Relaxed structures from a DFT study of anatase TiO2 with 1 Al for Ti and 1 interstitial Li in 16 formula units; lowest arrangement found, stress-free

They can include metastable forms, forms that only their symmetry keeps from distorting, and reference structures, such as a clean host or a free molecule. Many lattices were held, and may come from another functional. Learned potentials proposed many of the starting structures, and made any amorphous part.

A crystal, started in the anatase structure (AlLiTi15O32), loosely relaxed in PBEsol with the lattice free:
{"group": "Pm", "cell": {"a": 7.577, "b": 7.553, "c": 9.457, "beta": 90.11}, "sites": [["Al", "1b", 0.5026, 0.5, 0.0004], ["Li", "1b", 0.251, 0.5, 0.7912], ["O", "1a", 0.0073, 0, 0.7879], ["O", "1a", 0.2482, 0, 0.0421], ["O", "1a", 0.2505, 0, 0.4585], ["O", "1a", 0.4945, 0, 0.7904], ["O", "1a", 0.4994, 0, 0.2096], ["O", "1a", 0.749, 0, 0.4574], ["O", "1a", 0.7501, 0, 0.0416], ["O", "1a", 0.9995, 0, 0.2088], ["O", "1b", 0.0012, 0.5, 0.7892], ["O", "1b", 0.2501, 0.5, 0.0303], ["O", "1b", 0.2514, 0.5, 0.4549], ["O", "1b", 0.4989, 0.5, 0.2012], ["O", "1b", 0.4994, 0.5, 0.7978], ["O", "1b", 0.7469, 0.5, 0.0375], ["O", "1b", 0.7478, 0.5, 0.4568], ["O", "1b", 0.999, 0.5, 0.205], ["O", "2c", 0.2491, 0.2507, 0.2895], ["O", "2c", 0.2507, 0.2654, 0.71], ["O", "2c", 0.4998, 0.2491, 0.5414], ["O", "2c", 0.5015, 0.2493, 0.9596], ["O", "2c", 0.7497, 0.2504, 0.2898], ["O", "2c", 0.7499, 0.2489, 0.7082], ["O", "2c", 0.9958, 0.2484, 0.956], ["O", "2c", 0.9998, 0.2483, 0.5404], ["Ti", "1a", 0.2498, 0, 0.2495], ["Ti", "1a", 0.4984, 0, 0.0023], ["Ti", "1a", 0.7497, 0, 0.2484], ["Ti", "1a", 0.9993, 0, 0.0017], ["Ti", "1b", 0.2531, 0.5, 0.2394], ["Ti", "1b", 0.7453, 0.5, 0.2448], ["Ti", "1b", 0.991, 0.5, 0.0022], ["Ti", "2c", 0.2514, 0.2519, 0.4971], ["Ti", "2c", 0.505, 0.2476, 0.7548], ["Ti", "2c", 0.7475, 0.2507, 0.4969], ["Ti", "2c", 0.9956, 0.2459, 0.7474]]}

A crystal, started in the anatase structure (AlLiTi15O32), loosely relaxed in PBEsol with the lattice free:
{"group": "Pmm2", "cell": {"a": 7.544, "b": 7.585, "c": 9.467}, "sites": [["Al", "1b", 0, 0.5, 0.7493], ["Li", "1a", 0, 0, 0.2808], ["O", "1a", 0, 0, 0.5358], ["O", "1a", 0, 0, 0.9572], ["O", "1b", 0, 0.5, 0.5471], ["O", "1b", 0, 0.5, 0.9511], ["O", "1c", 0.5, 0, 0.5395], ["O", "1c", 0.5, 0, 0.9583], ["O", "1d", 0.5, 0.5, 0.5382], ["O", "1d", 0.5, 0.5, 0.9538], ["O", "2e", 0.2365, 0, 0.2085], ["O", "2e", 0.2508, 0, 0.7904], ["O", "2f", 0.2476, 0.5, 0.2065], ["O", "2f", 0.2486, 0.5, 0.786], ["O", "2g", 0, 0.2479, 0.2903], ["O", "2g", 0, 0.2497, 0.7098], ["O", "2h", 0.5, 0.2462, 0.2879], ["O", "2h", 0.5, 0.249, 0.7061], ["O", "4i", 0.2502, 0.2523, 0.4563], ["O", "4i", 0.2529, 0.2503, 0.0396], ["Ti", "1a", 0, 0, 0.7468], ["Ti", "1c", 0.5, 0, 0.7473], ["Ti", "1d", 0.5, 0.5, 0.7472], ["Ti", "2e", 0.2506, 0, 0.9972], ["Ti", "2f", 0.2475, 0.5, 0.9893], ["Ti", "2g", 0, 0.2564, 0.5076], ["Ti", "2h", 0.5, 0.2503, 0.5007], ["Ti", "4i", 0.2531, 0.2566, 0.2469]]}

A crystal, started in the anatase structure (AlLiTi15O32), loosely relaxed in PBEsol with the lattice free:
{"group": "P-4m2", "cell": {"a": 7.565, "c": 9.474}, "sites": [["Al", "1d", 0, 0, 0.5], ["Li", "1b", 0.5, 0.5, 0], ["O", "2e", 0, 0, 0.2978], ["O", "2f", 0.5, 0.5, 0.2888], ["O", "2g", 0, 0.5, 0.2939], ["O", "2g", 0, 0.5, 0.71], ["O", "4j", 0, 0.2492, 0.462], ["O", "4j", 0, 0.2511, 0.0412], ["O", "4k", 0.2512, 0.5, 0.5423], ["O", "4k", 0.257, 0.5, 0.9593], ["O", "8l", 0.2478, 0.2496, 0.7918], ["Ti", "1c", 0.5, 0.5, 0.5], ["Ti", "2g", 0, 0.5, 0.4986], ["Ti", "4h", 0.2436, 0.2436, 0], ["Ti", "4j", 0, 0.2464, 0.2591], ["Ti", "4k", 0.2476, 0.5, 0.7478]]}

A crystal, started in the anatase structure (AlLiTi15O32), loosely relaxed in PBEsol with the lattice free:
{"group": "Pm", "cell": {"a": 7.547, "b": 7.583, "c": 9.467, "beta": 90.01}, "sites": [["Al", "1b", 0.7513, 0.5, 0.498], ["Li", "1a", 0.5019, 0, 0.7746], ["O", "1a", 0.0017, 0, 0.4576], ["O", "1a", 0.2508, 0, 0.2899], ["O", "1a", 0.2632, 0, 0.7104], ["O", "1a", 0.4997, 0, 0.4562], ["O", "1a", 0.5014, 0, 0.0356], ["O", "1a", 0.7388, 0, 0.7076], ["O", "1a", 0.7505, 0, 0.2891], ["O", "1a", 0.9998, 0, 0.0413], ["O", "1b", 0.2509, 0.5, 0.293], ["O", "1b", 0.2509, 0.5, 0.7102], ["O", "1b", 0.5018, 0.5, 0.0426], ["O", "1b", 0.502, 0.5, 0.4614], ["O", "1b", 0.7508, 0.5, 0.2962], ["O", "1b", 0.7512, 0.5, 0.7013], ["O", "1b", 0.9995, 0.5, 0.0419], ["O", "1b", 0.9998, 0.5, 0.4608], ["O", "2c", 0.0002, 0.245, 0.7894], ["O", "2c", 0.0011, 0.2502, 0.2086], ["O", "2c", 0.2483, 0.2491, 0.5424], ["O", "2c", 0.2503, 0.2531, 0.9576], ["O", "2c", 0.5006, 0.2497, 0.2085], ["O", "2c", 0.5013, 0.2468, 0.7906], ["O", "2c", 0.751, 0.2542, 0.9569], ["O", "2c", 0.7528, 0.2501, 0.5383], ["Ti", "1a", 0.0005, 0, 0.2477], ["Ti", "1a", 0.2495, 0, 0.4979], ["Ti", "1a", 0.5007, 0, 0.2477], ["Ti", "1a", 0.7515, 0, 0.4973], ["Ti", "1b", 0.2493, 0.5, 0.4974], ["Ti", "1b", 0.5042, 0.5, 0.2581], ["Ti", "1b", 0.9974, 0.5, 0.2553], ["Ti", "2c", 0.2453, 0.2551, 0.7493], ["Ti", "2c", 0.5028, 0.2555, 0.0031], ["Ti", "2c", 0.7546, 0.2571, 0.7418], ["Ti", "2c", 0.999, 0.252, 0.0025]]}

A crystal, started in the anatase structure (AlLiTi15O32), loosely relaxed in PBEsol with the lattice free:
{"group": "P-4m2", "cell": {"a": 7.562, "c": 9.48}, "sites": [["Al", "1d", 0, 0, 0.5], ["Li", "1a", 0, 0, 0], ["O", "2e", 0, 0, 0.2942], ["O", "2f", 0.5, 0.5, 0.2915], ["O", "2g", 0, 0.5, 0.2905], ["O", "2g", 0, 0.5, 0.7061], ["O", "4j", 0, 0.2418, 0.9587], ["O", "4j", 0, 0.2485, 0.5385], ["O", "4k", 0.2473, 0.5, 0.0406], ["O", "4k", 0.2508, 0.5, 0.458], ["O", "8l", 0.2502, 0.2529, 0.7918], ["Ti", "1c", 0.5, 0.5, 0.5], ["Ti", "2g", 0, 0.5, 0.4995], ["Ti", "4h", 0.2536, 0.2536, 0], ["Ti", "4j", 0, 0.2489, 0.7413], ["Ti", "4k", 0.2499, 0.5, 0.2524]]}

A crystal, started in the anatase structure (AlLiTi15O32), relaxed in PBEsol with the lattice free:
{"group": "C2", "cell": {"a": 10.691, "b": 10.689, "c": 9.483, "beta": 90.09}, "sites": [["Al", "2b", 0, 0.2539, 0.5], ["Li", "2b", 0, 0.0033, 0.5], ["O", "4c", 0.0003, 0.5019, 0.7919], ["O", "4c", 0.0005, 0.0018, 0.2106], ["O", "4c", 0.001, 0.7504, 0.7085], ["O", "4c", 0.0011, 0.2528, 0.2975], ["O", "4c", 0.1209, 0.88, 0.5417], ["O", "4c", 0.1215, 0.1241, 0.4614], ["O", "4c", 0.1241, 0.3757, 0.9577], ["O", "4c", 0.1242, 0.1274, 0.0424], ["O", "4c", 0.1245, 0.3749, 0.5376], ["O", "4c", 0.1252, 0.8773, 0.9587], ["O", "4c", 0.1255, 0.6263, 0.0411], ["O", "4c", 0.1257, 0.628, 0.4581], ["O", "4c", 0.2484, 0.5021, 0.7056], ["O", "4c", 0.2485, 0.5003, 0.2904], ["O", "4c", 0.2495, 0.7512, 0.7915], ["O", "4c", 0.2499, 0.2519, 0.7917], ["Ti", "2a", 0, 0.0037, 0], ["Ti", "2a", 0, 0.5001, 0], ["Ti", "2b", 0, 0.7463, 0.5], ["Ti", "4c", 0.1228, 0.3751, 0.7467], ["Ti", "4c", 0.125, 0.1298, 0.2542], ["Ti", "4c", 0.1253, 0.6265, 0.2471], ["Ti", "4c", 0.1258, 0.8762, 0.7531], ["Ti", "4c", 0.2433, 0.4989, 0.5005], ["Ti", "4c", 0.2483, 0.2515, 0.999]]}

A crystal, started in the anatase structure (AlLiTi15O32), relaxed in r2SCAN+rVV10 with the lattice free:
{"group": "C2", "cell": {"a": 10.703, "b": 10.7, "c": 9.453, "beta": 90.1}, "sites": [["Al", "2b", 0, 0.2538, 0.5], ["Li", "2b", 0, 0.0035, 0.5], ["O", "4c", 0.0001, 0.5017, 0.7913], ["O", "4c", 0.0005, 0.002, 0.2115], ["O", "4c", 0.0009, 0.7504, 0.709], ["O", "4c", 0.0012, 0.2528, 0.2977], ["O", "4c", 0.1207, 0.8802, 0.541], ["O", "4c", 0.1212, 0.1243, 0.4623], ["O", "4c", 0.1241, 0.3757, 0.9581], ["O", "4c", 0.1242, 0.1274, 0.0421], ["O", "4c", 0.1242, 0.3745, 0.5366], ["O", "4c", 0.1252, 0.8774, 0.9591], ["O", "4c", 0.1254, 0.6264, 0.0405], ["O", "4c", 0.1257, 0.628, 0.4588], ["O", "4c", 0.2482, 0.5021, 0.7058], ["O", "4c", 0.2485, 0.5003, 0.2897], ["O", "4c", 0.2496, 0.7514, 0.7907], ["O", "4c", 0.2497, 0.2518, 0.7911], ["Ti", "2a", 0, 0.004, 0], ["Ti", "2a", 0, 0.5, 0], ["Ti", "2b", 0, 0.7462, 0.5], ["Ti", "4c", 0.1224, 0.3748, 0.7463], ["Ti", "4c", 0.1251, 0.1299, 0.255], ["Ti", "4c", 0.1254, 0.6265, 0.247], ["Ti", "4c", 0.1257, 0.8764, 0.7531], ["Ti", "4c", 0.2431, 0.4986, 0.5004], ["Ti", "4c", 0.2482, 0.2515, 0.9991]]}

A crystal, started in the anatase structure (AlLiTi15O32), relaxed in LDA with the lattice free:
{"group": "C2", "cell": {"a": 10.61, "b": 10.608, "c": 9.394, "beta": 90.08}, "sites": [["Al", "2b", 0, 0.2537, 0.5], ["Li", "2b", 0, 0.0033, 0.5], ["O", "4c", 0.0004, 0.502, 0.7914], ["O", "4c", 0.0006, 0.0017, 0.211], ["O", "4c", 0.0012, 0.7504, 0.7089], ["O", "4c", 0.0013, 0.2528, 0.2971], ["O", "4c", 0.1206, 0.8803, 0.5414], ["O", "4c", 0.1213, 0.1239, 0.4622], ["O", "4c", 0.1241, 0.3756, 0.9579], ["O", "4c", 0.1241, 0.1274, 0.0421], ["O", "4c", 0.1245, 0.3748, 0.537], ["O", "4c", 0.1253, 0.8774, 0.9593], ["O", "4c", 0.1255, 0.6262, 0.0405], ["O", "4c", 0.126, 0.6283, 0.4584], ["O", "4c", 0.2484, 0.5002, 0.29], ["O", "4c", 0.2484, 0.5022, 0.706], ["O", "4c", 0.2494, 0.7511, 0.7912], ["O", "4c", 0.2499, 0.752, 0.2089], ["Ti", "2a", 0, 0.0036, 0], ["Ti", "2a", 0, 0.5001, 0], ["Ti", "2b", 0, 0.7466, 0.5], ["Ti", "4c", 0.1228, 0.3751, 0.7465], ["Ti", "4c", 0.1251, 0.1296, 0.254], ["Ti", "4c", 0.1252, 0.6265, 0.2473], ["Ti", "4c", 0.1258, 0.8762, 0.753], ["Ti", "4c", 0.2436, 0.4992, 0.5003], ["Ti", "4c", 0.2484, 0.2516, 0.999]]}
